Relaxed structures: Cu(111) on ZrN(110) (rock salt structure)

The metal film is strained to fit the substrate, and the learned potential PET-MAD placed it. DFT then relaxed the substrate's upper half and the film's two nearest planes, with the rest of the film rigid.

The substrate's slab alone (24 N and 24 Zr atoms), relaxed in r2SCAN+rVV10:
48
Lattice="6.4731 0 0 0 9.1543 0 0 0 27.5281" pbc="T T F"
N 1.619 0 5.5
N 4.856 0 5.5
Zr 1.619 2.29 5.529
Zr 4.856 2.29 5.529
N 1.619 4.578 5.5
N 4.856 4.578 5.5
Zr 1.619 6.867 5.529
Zr 4.856 6.867 5.529
Zr 0.001 0.001 6.931
Zr 3.238 0.001 6.931
Zr 0.001 4.578 6.931
Zr 3.238 4.578 6.931
N 0.001 2.29 6.994
N 3.237 2.29 6.994
N 0.001 6.867 6.994
N 3.237 6.867 6.994
N 1.618 0 8.634
N 4.855 0 8.634
Zr 1.618 2.289 8.633
Zr 4.855 2.289 8.633
N 1.618 4.577 8.634
N 4.855 4.577 8.634
Zr 1.618 6.866 8.633
Zr 4.855 6.866 8.633
Zr 0 0 10.293
Zr 3.237 0 10.293
N 0 2.288 10.255
N 3.237 2.288 10.255
Zr 0 4.577 10.293
Zr 3.237 4.577 10.293
N 0 6.865 10.255
N 3.237 6.865 10.255
N 1.618 -0.001 11.911
N 4.854 -0.001 11.911
N 1.618 4.576 11.911
N 4.854 4.576 11.911
Zr 1.618 2.288 11.972
Zr 4.855 2.288 11.972
Zr 1.618 6.865 11.972
Zr 4.855 6.865 11.972
Zr 0 -0.001 13.376
Zr 3.236 -0.001 13.376
N 0 2.288 13.406
N 3.236 2.288 13.406
Zr 0 4.576 13.376
Zr 3.236 4.576 13.376
N 0 6.865 13.406
N 3.236 6.865 13.406

The strained film alone (44 Cu atoms), relaxed in r2SCAN+rVV10:
44
Lattice="6.4731 0 0 0 9.1543 0 0 0 27.5281" pbc="T T F"
Cu 4.503 0.648 15.643
Cu 0.384 1.48 15.643
Cu 2.738 2.312 15.643
Cu 5.092 3.144 15.643
Cu 0.973 3.976 15.643
Cu 3.326 4.809 15.643
Cu 5.68 5.641 15.643
Cu 1.561 6.473 15.643
Cu 3.915 7.305 15.643
Cu 6.269 8.137 15.643
Cu 2.149 8.97 15.643
Cu 5.943 0.387 17.7
Cu 1.824 1.22 17.7
Cu 4.178 2.052 17.7
Cu 0.058 2.884 17.7
Cu 2.412 3.716 17.7
Cu 4.766 4.549 17.7
Cu 0.647 5.381 17.7
Cu 3.001 6.213 17.7
Cu 5.354 7.045 17.7
Cu 1.235 7.877 17.7
Cu 3.589 8.71 17.7
Cu 0.907 0.129 19.766
Cu 3.261 0.961 19.766
Cu 5.614 1.793 19.766
Cu 1.495 2.626 19.766
Cu 3.849 3.458 19.766
Cu 6.203 4.29 19.766
Cu 2.084 5.122 19.766
Cu 4.438 5.954 19.766
Cu 0.318 6.787 19.766
Cu 2.672 7.619 19.766
Cu 5.026 8.451 19.766
Cu 4.634 0.684 21.822
Cu 0.515 1.516 21.822
Cu 2.868 2.348 21.822
Cu 5.222 3.18 21.822
Cu 1.103 4.013 21.822
Cu 3.457 4.845 21.822
Cu 5.811 5.677 21.822
Cu 1.691 6.509 21.822
Cu 4.045 7.341 21.822
Cu 6.399 8.174 21.822
Cu 2.28 9.006 21.822
